Relaxed structures: Fm-3m Rh(111) on Fm-3m VH2(111)

4 cells of Rh(111) on 3 of VH2(111), with [1-10] along [1-21]; the film is strained by −4.6% and −4.6% in the plane and +2.8% along its normal. The learned potential PET-MAD placed the film on the substrate, for up to three pairs of terminations. DFT then relaxed up to 6 Å on each side of the interface, with the rest of the substrate held and the rest of the film rigid, and the same atoms of each slab alone.

The interface (H24Rh24V12), relaxed in r2SCAN+rVV10:
60
Lattice="0 5.1216 0 -4.4354 -2.5608 0 0 0 34.56" pbc="T T F"
H -2.957 1.697 6.563
H 0 1.697 6.563
H -1.478 4.258 6.563
V -2.956 -0.009 7.332
V -4.434 2.552 7.332
V -1.477 2.552 7.332
H -1.48 0.845 7.858
H -2.958 3.406 7.858
H -0.001 3.406 7.858
H -2.959 -0.002 9.072
H -1.48 2.558 9.072
H -0.002 5.119 9.072
V -2.959 -1.708 9.68
V -1.481 0.852 9.68
V -0.003 3.413 9.68
H -2.96 1.705 10.271
H -0.003 1.705 10.271
H -1.481 4.265 10.271
H -1.479 0.862 11.483
H -2.946 3.405 11.483
H -0.01 3.405 11.483
V -4.415 -0.869 12.066
V -1.478 -0.837 12.066
V -2.976 1.694 12.066
H -1.477 2.557 12.623
H -2.956 -0.004 12.715
H -4.435 2.557 12.721
H -4.421 -0.868 13.901
H -1.477 -0.844 13.904
H -2.968 1.698 13.905
V -1.472 2.554 14.479
V -2.957 -0.004 14.569
V 0 5.117 14.589
H -2.965 -1.702 15.214
H -1.481 0.832 15.229
H -4.417 0.854 15.225
Rh -1.489 2.561 16.694
Rh -3.707 -1.278 16.896
Rh -1.487 -0.004 16.913
Rh -3.703 1.284 16.913
Rh -0.751 1.29 19.146
Rh -2.957 2.563 19.146
Rh -2.968 -0.004 19.187
Rh -0.75 3.839 19.159
Rh -2.229 -1.286 21.392
Rh -0.011 -0.002 21.398
Rh -2.228 1.28 21.381
Rh -0.014 2.559 21.392
Rh -3.71 -1.287 23.637
Rh -1.492 -0.006 23.637
Rh -3.71 1.274 23.637
Rh -1.492 2.555 23.637
Rh -2.974 -0.013 25.86
Rh -0.756 1.268 25.86
Rh -2.974 2.548 25.86
Rh -0.756 3.828 25.86
Rh -2.234 -1.29 28.081
Rh -0.016 -0.009 28.081
Rh -2.234 1.271 28.081
Rh -0.016 2.551 28.081

The strained slab of Fm-3m Rh(111) alone (Rh24), relaxed in r2SCAN+rVV10:
24
Lattice="0 5.1216 0 -4.4354 -2.5608 0 0 0 25.6" pbc="T T F"
Rh -3.702 -1.284 7.236
Rh -1.485 -0.004 7.236
Rh -3.702 1.277 7.236
Rh -1.485 2.557 7.236
Rh -2.966 -0.004 9.453
Rh -0.748 1.276 9.453
Rh -2.966 2.557 9.453
Rh -0.748 3.837 9.453
Rh -2.229 -1.282 11.674
Rh -0.012 -0.002 11.674
Rh -2.229 1.278 11.674
Rh -0.012 2.559 11.674
Rh -3.708 -1.28 13.921
Rh -1.491 0 13.921
Rh -3.708 1.281 13.921
Rh -1.491 2.561 13.921
Rh -2.973 -0.006 16.143
Rh -0.755 1.274 16.143
Rh -2.973 2.554 16.143
Rh -0.755 3.835 16.143
Rh -2.232 -1.283 18.364
Rh -0.015 -0.003 18.364
Rh -2.232 1.278 18.364
Rh -0.015 2.558 18.364
